Relaxed surfaces of TiBH (R-3m)

Miller indices refer to the conventional cell with roughly a = 3.0 Å, c = 17.6 Å. A slab's termination, or an adsorbate's site, needn't be the most stable one. Unless it was free, the lattice is the bulk crystal's, which may come from another functional.

A (0001) slab (6 B, 6 H and 6 Ti atoms), relaxed in r2SCAN:
18
Lattice="3.0312 0 0 -1.5156 2.6251 0 0 0 31.2727" pbc="T T F"
H 0 0 7.195
Ti 0 1.75 8.18
B 1.516 0.875 9.702
B 0 0 9.773
Ti 0 1.75 11.321
H 1.516 0.875 12.147
H 0 1.75 13.234
Ti 1.516 0.875 14.046
B 0 0 15.594
B 0 1.75 15.678
Ti 1.516 0.875 17.226
H 0 0 18.039
H 1.516 0.875 19.126
Ti 0 0 19.952
B 0 1.75 21.5
B 1.516 0.875 21.571
Ti 0 0 23.093
H 0 1.75 24.078

A (10-14) slab (10 B, 10 H and 10 Ti atoms), relaxed in r2SCAN:
30
Lattice="3.0312 0 0 0 6.8485 0 0 0 25.0331" pbc="T T F"
H 0 2.992 7.126
Ti 1.516 4.17 7.721
B 0 5.828 7.726
B 1.516 6.432 8.221
Ti 0 1.333 8.36
H 1.516 2.498 8.589
H 1.516 4.338 9.585
B 1.516 0.392 9.887
Ti 0 5.471 9.982
B 0 0.913 10.602
Ti 1.516 2.676 10.568
H 0 3.833 10.914
H 0 5.689 11.877
B 0 1.751 12.164
Ti 1.516 6.836 12.213
Ti 0 4.037 12.82
B 1.516 2.274 12.87
H 1.516 5.185 13.156
H 1.516 0.192 14.119
B 1.516 3.112 14.431
Ti 0 1.349 14.465
B 0 3.633 15.146
Ti 1.516 5.402 15.052
H 0 6.535 15.448
H 0 1.527 16.444
Ti 1.516 2.692 16.673
B 0 4.441 16.812
B 1.516 5.046 17.308
Ti 0 6.703 17.313
H 1.516 1.033 17.907

A (11-20) slab (14 B, 14 H and 14 Ti atoms), relaxed in r2SCAN:
42
Lattice="5.2502 0 0 1.7501 5.8865 0 0 0 23.7937" pbc="T T F"
H 1.789 2.448 7.18
H 5.212 3.439 7.18
B 3.502 0.061 7.372
Ti 5.302 1.505 7.392
Ti 1.698 4.381 7.392
B 3.498 5.826 7.372
Ti 2.606 1.589 8.76
H 4.368 2.372 8.808
H 2.632 3.515 8.808
Ti 4.394 4.298 8.76
B 0.876 0.033 8.872
B 6.124 5.854 8.872
B 3.499 0.047 10.38
Ti 5.256 1.585 10.378
H 1.763 2.391 10.368
H 5.237 3.496 10.368
Ti 1.744 4.302 10.378
B 3.501 5.84 10.38
B 0.876 0.043 11.897
Ti 2.626 1.589 11.897
H 4.372 2.404 11.897
H 2.628 3.483 11.897
Ti 4.374 4.297 11.897
B 6.124 5.843 11.897
B 3.499 0.047 13.413
Ti 5.256 1.585 13.415
H 1.763 2.391 13.426
H 5.237 3.496 13.426
Ti 1.744 4.302 13.415
B 3.501 5.84 13.413
B 0.876 0.033 14.921
B 6.124 5.854 14.921
Ti 2.606 1.589 15.034
H 4.368 2.372 14.986
H 2.632 3.515 14.986
Ti 4.394 4.298 15.034
B 3.502 0.061 16.422
Ti 5.302 1.505 16.401
Ti 1.698 4.381 16.401
B 3.498 5.826 16.422
H 1.789 2.448 16.614
H 5.212 3.439 16.614

A (01-12) slab (10 B, 10 H and 10 Ti atoms), relaxed in r2SCAN:
30
Lattice="3.0312 0 0 0 6.1412 0 0 0 26.3762" pbc="T T F"
Ti 0 1.484 7.5
H 0 3.369 7.769
B 1.516 6.033 7.804
H 1.516 2.091 8.439
B 0 5.704 8.553
Ti 1.516 3.928 8.898
Ti 1.516 0.808 9.938
B 0 5.122 10.229
H 1.516 2.641 10.406
H 0 1.324 10.976
B 1.516 4.94 11.089
Ti 0 3.145 11.467
Ti 0 0.02 12.406
B 1.516 4.362 12.754
H 0 1.848 12.92
H 1.516 0.552 13.456
B 0 4.18 13.622
Ti 1.516 2.381 13.971
Ti 1.516 5.397 14.909
B 0 3.602 15.287
H 1.516 1.076 15.4
H 0 5.901 15.97
B 1.516 3.42 16.147
Ti 0 1.593 16.438
Ti 0 4.614 17.478
B 1.516 2.838 17.823
H 0 0.31 17.937
B 0 2.508 18.572
H 1.516 5.173 18.607
Ti 1.516 0.917 18.876

A (21-34) slab (22 B, 22 H and 22 Ti atoms), relaxed in r2SCAN with the first 25 atoms held:
66
Lattice="6.1412 0 0 1.4962 7.879 0 0 0 25.2203" pbc="T T F"
H 2.799 0.635 10.687
H 4.838 4.912 11.094
B 0.459 1.079 11.222
Ti 5.367 3.062 11.239
Ti 3.018 5.258 11.51
B 1.785 7.241 11.527
H 3.547 3.408 11.655
H 5.586 7.685 12.062
B 1.207 3.852 12.19
Ti 6.115 5.836 12.207
Ti 2.27 0.152 12.478
B 1.037 2.135 12.495
H 4.295 6.181 12.623
H 4.838 2.58 13.03
Ti 5.367 0.73 13.175
B 1.955 6.626 13.158
Ti 3.018 2.925 13.446
B 1.785 4.909 13.463
H 3.547 1.076 13.591
H 5.586 5.353 13.998
B 1.207 1.52 14.126
Ti 6.115 3.503 14.143
Ti 3.766 5.699 14.414
B 2.534 7.682 14.431
H 4.295 3.849 14.559
H 3.388 1.779 7
B 6.549 5.695 7.458
Ti 5.465 7.749 7.476
H 2.077 0.145 7.687
Ti 1.491 2.044 7.731
B 6.462 4.023 7.664
H 3.981 4.38 8.084
Ti 4.658 2.607 8.288
B 5.829 0.652 8.35
B 7.215 6.798 8.547
Ti 2.216 4.778 8.634
H 4.857 7.213 9.134
Ti 5.315 5.335 9.246
B 6.631 3.396 9.283
Ti 3.009 7.613 9.528
B 6.413 1.694 9.596
H 3.51 5.749 9.664
H 4.08 2.179 10.053
B 1.199 6.189 10.246
Ti 4.623 0.296 10.281
Ti 2.265 2.485 10.535
B 1.027 4.474 10.559
H 4.861 0.242 14.996
B 1.974 4.29 15.089
Ti 6.877 6.268 15.159
Ti 3.06 0.64 15.436
B 1.774 2.577 15.399
H 5.038 6.662 15.538
Ti 6.146 1.198 16.049
H 5.584 3.044 15.983
B 2.676 7.062 16.102
B 2.545 5.33 16.341
Ti 3.726 3.365 16.383
H 4.34 1.531 16.624
B 1.907 1.968 17.01
Ti 0.761 3.947 16.96
H 6.322 5.84 16.984
Ti 4.439 6.128 17.169
B 1.836 0.267 17.282
H 4.986 4.25 17.695
H 3.609 7.584 18.369

A (01-13) slab (26 B, 26 H and 26 Ti atoms), relaxed in r2SCAN:
78
Lattice="3.0312 0 0 1.5156 19.3361 0 0 0 25.394" pbc="T T F"
Ti 3.031 1.282 7.473
B 3.031 18.984 7.558
H 3.031 15.071 7.66
H 3.031 3.139 8.001
B 1.516 18.524 8.22
Ti 3.031 7.454 8.304
B 1.516 5.838 8.399
H 1.516 1.807 8.474
Ti 3.031 16.749 8.512
H 3.031 9.304 8.787
Ti 3.031 13.67 8.974
B 3.031 5.405 9.094
Ti 1.516 3.589 9.191
B 1.516 12.003 9.159
H 1.516 7.955 9.307
Ti 1.516 0.341 9.777
B 3.031 11.575 9.84
H 3.031 15.345 9.763
B 1.516 17.838 9.875
Ti 1.516 9.751 9.96
H 1.516 14.029 10.086
H 1.515 2.116 10.503
Ti 1.516 6.471 10.635
B 3.031 4.614 10.684
B 3.031 17.558 10.7
H 3.031 0.756 10.881
Ti 1.516 15.74 10.87
H 1.516 8.252 11.303
B 3.031 10.765 11.445
Ti 1.516 12.598 11.399
B 1.516 4.317 11.513
Ti 3.031 2.499 11.637
H 3.031 6.862 11.722
Ti 1.516 18.623 12.125
H 1.516 14.312 12.15
B 1.516 10.461 12.278
B 3.031 16.8 12.282
Ti 3.031 8.635 12.417
H 3.031 12.967 12.508
H 3.031 1.023 12.886
Ti 3.031 5.355 12.977
B 1.516 3.529 13.116
B 1.516 16.526 13.112
H 3.031 19.014 13.244
Ti 3.031 14.704 13.269
H 3.031 7.128 13.672
Ti 3.031 11.492 13.757
B 3.031 3.226 13.949
B 1.516 9.673 13.881
Ti 1.516 1.392 13.995
H 1.516 5.738 14.091
H 3.031 13.234 14.513
Ti 3.031 17.587 14.524
B 3.031 9.376 14.71
B 1.516 15.769 14.694
Ti 1.515 7.519 14.759
H 1.516 11.874 14.891
H 3.031 19.297 15.308
Ti 1.516 4.239 15.434
B 3.031 15.488 15.519
B 3.031 2.415 15.554
Ti 1.516 13.649 15.617
H 1.516 17.981 15.631
H 1.516 6.035 16.087
B 1.516 1.987 16.235
Ti 1.515 10.401 16.203
B 3.031 8.585 16.3
Ti 3.031 0.32 16.42
H 3.031 4.687 16.607
H 1.516 12.183 16.92
Ti 1.516 16.577 16.882
B 1.516 8.152 16.995
Ti 3.031 6.536 17.09
B 3.031 14.802 17.173
H 3.031 10.851 17.393
H 1.516 18.255 17.734
B 1.516 14.342 17.836
Ti 3.031 12.708 17.921

A (21-34) slab (22 B, 22 H and 22 Ti atoms), relaxed in r2SCAN:
66
Lattice="6.1412 0 0 1.4962 7.879 0 0 0 24.9415" pbc="T T F"
H 4.882 7.295 7.09
B 6.545 3.364 7.584
Ti 5.444 5.412 7.6
B 6.448 1.69 7.786
H 3.55 5.696 7.806
Ti 2.955 7.59 7.844
H 4.008 2.115 8.172
Ti 4.632 0.287 8.428
B 7.31 6.21 8.475
B 1.066 4.475 8.661
H 2.77 0.61 8.825
Ti 2.205 2.459 8.755
H 4.848 4.886 9.261
B 0.447 1.07 9.415
Ti 5.296 3.012 9.372
Ti 2.994 5.27 9.641
B 1.756 7.242 9.725
H 3.498 3.421 9.801
H 5.595 7.704 10.221
B 1.191 3.854 10.371
Ti 6.116 5.832 10.412
Ti 2.256 0.15 10.667
B 1.018 2.14 10.683
H 4.284 6.169 10.812
H 4.834 2.592 11.207
Ti 5.363 0.73 11.37
B 1.951 6.623 11.356
Ti 3.004 2.935 11.631
B 1.788 4.904 11.643
H 3.541 1.075 11.78
H 5.587 5.35 12.198
B 1.208 1.518 12.317
Ti 6.113 3.501 12.349
Ti 3.768 5.702 12.592
B 2.533 7.684 12.624
H 4.294 3.852 12.744
H 4.844 0.248 13.161
B 1.953 4.298 13.299
Ti 6.877 6.267 13.31
Ti 3.023 0.593 13.572
B 1.789 2.579 13.586
H 5.048 6.61 13.734
H 5.597 3.033 14.13
Ti 6.13 1.173 14.274
B 2.722 7.062 14.259
Ti 3.765 3.37 14.53
B 2.549 5.348 14.571
H 4.287 1.498 14.721
H 6.384 5.781 15.141
B 1.984 1.96 15.217
Ti 0.747 3.932 15.301
B 1.797 0.253 15.526
Ti 4.585 6.19 15.569
H 5.033 4.316 15.681
H 5.615 0.713 16.116
Ti 1.535 6.743 16.186
B 2.674 4.727 16.28
Ti 3.754 1.036 16.513
B 2.571 2.992 16.467
H 5.874 7.087 16.77
Ti 0.786 1.612 17.097
H 6.332 3.507 17.135
B 3.434 7.512 17.155
Ti 4.438 3.79 17.341
B 3.337 5.838 17.357
H 4.999 1.907 17.851

A (21-31) slab (22 B, 22 H and 22 Ti atoms), relaxed in r2SCAN with the first 25 atoms held:
66
Lattice="6.1412 0 0 -2.2443 7.6994 0 0 0 25.46" pbc="T T F"
H 0.555 7.322 10.713
B -1.785 6.64 10.85
B -1.207 5.018 11.176
H 2.594 4.336 11.313
Ti 0.774 3.806 11.419
Ti 3.871 2.918 11.597
H 2.051 2.388 11.704
B -0.289 1.706 11.841
B 0.289 0.084 12.166
H 1.846 7.102 12.303
Ti 0.026 6.571 12.41
Ti 3.123 5.684 12.588
H 1.303 5.153 12.694
B -1.037 4.471 12.831
B -0.459 2.85 13.157
H 3.342 2.168 13.294
Ti 1.522 1.637 13.4
Ti 4.619 0.75 13.578
H 2.799 0.219 13.685
B -1.785 7.236 13.822
B -1.207 5.615 14.148
H 2.594 4.933 14.284
Ti 0.774 4.402 14.391
Ti 3.871 3.515 14.569
H 2.051 2.985 14.676
H 3.416 1.033 7.131
Ti 1.589 0.324 7.611
H 0.642 6.648 7.63
Ti 2.435 7.285 7.78
B 4.346 6.061 7.893
H 2.551 3.724 8.179
B -1.2 4.43 8.215
Ti 0.713 3.222 8.504
Ti 3.884 2.366 8.597
H 2.043 1.806 8.677
B -0.262 1.118 8.858
B -1.958 7.196 9.218
H 1.869 6.476 9.326
Ti 0.018 5.958 9.362
Ti 3.132 5.051 9.519
H 1.295 4.543 9.691
B -1.041 3.877 9.863
B -0.464 2.253 10.174
H 3.355 1.609 10.288
Ti 1.527 1.041 10.431
Ti 4.628 0.16 10.61
B -0.277 2.296 14.808
B 0.29 0.672 15.176
H 1.845 7.66 15.296
Ti 0.021 7.19 15.454
Ti 3.137 6.271 15.646
H 1.282 5.742 15.698
B -1.025 5.067 15.784
B -0.475 3.442 16.12
H 3.355 2.804 16.302
Ti 1.536 2.254 16.43
Ti 4.577 1.361 16.457
H 2.808 0.821 16.787
B 0.458 0.112 16.898
B -1.166 6.168 17.101
Ti 0.732 4.927 17.304
H 2.535 5.625 17.401
Ti 3.912 4.207 17.457
B -0.373 2.88 17.754
H 2.112 3.59 17.812
B 0.1 1.37 17.863

A (02-27) slab (18 B, 18 H and 18 Ti atoms), relaxed in r2SCAN:
54
Lattice="3.0312 0 0 1.5156 13.2712 0 0 0 24.9049" pbc="T T F"
H 3.032 12.553 7.343
B 1.516 3.205 7.465
Ti 3.031 4.842 7.478
B 3.031 2.706 8.097
H 3.031 6.678 8.096
Ti 1.516 0.914 8.284
H 1.516 5.32 8.503
B 1.516 9.391 8.649
Ti 3.031 11.069 8.568
Ti 1.516 7.085 9.3
B 3.031 8.918 9.298
H 3.031 12.702 9.448
B 3.031 1.922 9.708
Ti 1.516 3.772 9.721
H 1.516 11.364 9.7
B 1.516 1.593 10.514
H 1.515 5.516 10.535
Ti 1.515 13.035 10.575
H 3.031 4.125 10.845
B 3.031 8.011 10.855
Ti 1.516 9.848 10.921
Ti 3.031 5.832 11.688
B 1.516 7.659 11.672
H 1.515 11.523 11.766
B 1.516 0.74 12.047
Ti 3.032 2.574 12
H 3.031 10.15 12.054
B 3.031 0.415 12.858
H 3.031 4.276 12.851
Ti 3.031 11.852 12.905
H 1.516 2.903 13.139
B 1.516 6.767 13.233
Ti 3.031 8.595 13.217
Ti 1.515 4.579 13.983
B 3.031 6.416 14.05
H 3.031 10.301 14.06
Ti 1.516 1.392 14.33
H 1.516 8.911 14.37
B 1.516 12.833 14.391
H 1.515 3.062 15.205
Ti 1.515 10.654 15.184
B 3.031 12.504 15.197
H 3.031 1.724 15.457
B 3.031 5.509 15.607
Ti 1.516 7.341 15.605
Ti 3.031 3.357 16.337
B 1.515 5.035 16.255
H 1.515 9.106 16.402
Ti 3.031 0.241 16.62
H 3.031 7.748 16.809
B 3.031 11.72 16.808
Ti 3.031 9.585 17.427
B 1.515 11.221 17.44
H 3.031 1.873 17.562

A (13-44) slab (30 B, 30 H and 30 Ti atoms), relaxed in r2SCAN:
90
Lattice="6.8485 0 0 -1.482 9.5209 0 0 0 25.6772" pbc="T T F"
Ti 5.58 0.843 7.47
H 3.845 1.688 7.477
B 0.801 1.543 7.699
H 5.606 2.714 7.901
B 1.692 2.901 8.102
Ti 2.727 7.737 8.199
H 1.027 8.581 8.216
Ti 3.917 3.46 8.329
B 4.814 8.409 8.32
H 4.342 0.012 8.683
B 0.408 0.245 8.751
Ti 2.657 0.926 8.893
Ti 1.359 5.012 8.851
B 3.564 5.694 8.981
H -0.313 5.968 8.955
H 1.509 6.873 9.343
B 4.441 7.154 9.44
Ti -0.079 2.479 9.502
Ti -0.148 7.803 9.631
B 2.234 3.073 9.75
H 5.125 3.396 9.795
H 0.152 4.266 10.108
B 3.073 4.55 10.212
Ti 5.372 5.206 10.349
Ti 3.976 9.36 10.283
B 0.912 0.444 10.432
H 3.801 0.749 10.521
H 5.667 1.647 10.873
B 1.731 1.907 10.933
Ti 2.657 6.723 10.952
Ti 4.024 2.555 11.144
B 4.946 7.354 11.136
H 1.004 7.631 11.22
H 2.841 8.529 11.579
B -1.072 8.804 11.641
Ti 1.316 4.088 11.689
B 3.615 4.726 11.87
H -0.321 5.011 11.947
Ti 1.205 9.443 11.855
H 1.518 5.909 12.276
Ti -0.026 1.455 12.411
B 4.444 6.193 12.353
B 2.268 2.092 12.594
Ti -0.126 6.822 12.553
H 5.198 2.388 12.685
H 0.168 3.273 12.993
B 3.098 3.569 13.083
Ti 4.01 8.359 13.124
Ti 5.393 4.205 13.266
B -0.559 8.989 13.324
H 2.367 9.272 13.401
H 5.688 0.65 13.73
B 1.752 0.934 13.807
Ti 2.679 5.739 13.822
Ti 4.05 1.572 13.988
B 4.956 6.378 14.036
H 1.044 6.652 14.099
Ti 1.343 3.106 14.533
H 2.881 7.551 14.457
B -1.062 7.828 14.541
B 3.636 3.753 14.744
Ti 1.228 8.459 14.726
H -0.3 4.013 14.804
H 1.565 4.912 15.156
B 4.455 5.217 15.245
Ti -0.005 0.454 15.328
Ti -0.091 5.822 15.394
B 2.293 1.111 15.465
H 5.214 1.395 15.569
H 0.242 2.265 15.882
B 3.133 2.588 15.927
Ti 4.033 7.379 16.046
Ti 5.445 3.182 16.175
B -0.556 8.027 16.237
H 2.376 8.309 16.335
H 4.198 9.213 16.722
B 0.321 9.488 16.697
Ti 4.008 0.648 16.826
Ti 2.709 4.735 16.785
B 4.959 5.416 16.926
H 1.025 5.649 16.994
Ti 1.449 2.201 17.348
B -0.929 6.773 17.357
H 2.857 6.6 17.461
Ti 1.158 7.444 17.478
B 3.674 2.76 17.575
H -0.24 2.946 17.776
B 4.565 4.117 17.978
H 1.522 3.972 18.201
Ti -0.213 4.817 18.207

A (12-32) slab (22 B, 22 H and 22 Ti atoms), relaxed in r2SCAN:
66
Lattice="6.8485 0 0 -2.8236 6.9367 0 0 0 25.1913" pbc="T T F"
Ti 5.592 0.903 7.449
H 3.857 1.728 7.363
B 0.825 1.58 7.608
H 5.622 2.785 7.69
B 1.706 2.988 7.871
Ti 3.92 3.572 8.037
Ti 1.369 5.177 8.397
H -0.3 6.127 8.389
B 3.57 5.861 8.459
H 4.373 0.141 8.69
B 0.43 0.402 8.78
Ti 2.678 1.105 8.865
Ti -0.073 2.7 9.301
B 2.241 3.329 9.492
H 5.133 3.659 9.504
H 0.16 4.554 9.722
B 3.077 4.847 9.803
Ti -1.472 5.52 9.879
Ti 5.485 0.15 10.314
B 0.917 0.792 10.444
H 3.814 1.082 10.487
H 5.67 2.015 10.747
B 1.736 2.296 10.792
Ti 4.029 2.953 10.933
Ti 1.315 4.541 11.314
B 3.615 5.193 11.437
H -0.321 5.486 11.488
H 1.514 6.413 11.717
B -2.409 6.7 11.771
Ti 2.695 0.417 11.91
Ti -0.025 2 12.302
B 2.27 2.652 12.429
H 5.198 2.953 12.484
H 0.169 3.867 12.707
B 3.097 4.168 12.762
Ti -1.457 4.82 12.889
Ti 2.671 6.404 13.281
B 0.927 0.12 13.42
H 3.852 0.407 13.474
H 5.688 1.335 13.703
B 1.751 1.627 13.755
Ti 4.051 2.28 13.877
Ti 1.338 3.867 14.258
B 3.631 4.525 14.399
H -0.304 4.806 14.444
H 1.553 5.738 14.705
B -2.399 6.029 14.747
Ti -0.118 6.67 14.877
Ti -0.01 1.301 15.312
B 2.29 1.973 15.388
H 5.206 2.266 15.469
H 0.234 3.162 15.688
B 3.125 3.491 15.699
Ti -1.409 4.121 15.89
Ti 2.688 5.716 16.326
B -1.912 6.418 16.411
H 0.994 6.68 16.501
B 1.797 0.959 16.732
H 5.667 0.693 16.802
Ti 3.997 1.644 16.795
Ti 1.446 3.248 17.154
B 3.661 3.833 17.321
H -0.255 4.035 17.501
B 4.542 5.24 17.583
Ti -0.226 5.918 17.742
H 1.51 5.092 17.828

A (11-23) slab (14 B, 14 H and 14 Ti atoms), relaxed in r2SCAN:
42
Lattice="5.2502 0 0 -0.875 6.0785 0 0 0 25.2452" pbc="T T F"
H 2.062 1.675 7.187
Ti 1.793 3.453 7.892
B 3.508 4.818 8.211
B -0.006 4.852 8.212
Ti 2.614 0.345 8.521
H 4.371 1.209 8.656
H 2.608 2.227 9.09
Ti 4.36 3.033 9.326
B 0.875 4.516 9.671
B 2.62 4.605 9.696
Ti 5.243 0.021 9.949
H 1.756 0.786 10.207
H -0.004 1.849 10.543
Ti 1.74 2.637 10.763
B 3.497 4.147 11.144
B -0.002 4.231 11.159
Ti 1.753 5.721 11.529
H 4.384 0.426 11.728
H 2.621 1.481 12.021
Ti 4.376 2.262 12.238
B 0.874 3.769 12.611
B 2.626 3.853 12.634
Ti 4.374 5.361 13.008
H 1.754 0.063 13.225
H -0.009 1.118 13.517
Ti 1.747 1.901 13.716
B 3.502 3.391 14.086
B 0.004 3.476 14.101
Ti 1.761 4.985 14.482
H 3.504 5.773 14.702
H 2.619 0.758 15.038
Ti 4.382 1.523 15.296
B 0.88 3.017 15.55
B 2.625 3.107 15.574
Ti 4.39 4.59 15.919
H 0.892 5.395 16.155
H 0.004 0.335 16.589
Ti 1.761 1.199 16.724
B -0.008 2.804 17.035
B 3.506 2.77 17.033
Ti 1.708 4.17 17.354
H 1.438 5.947 18.058
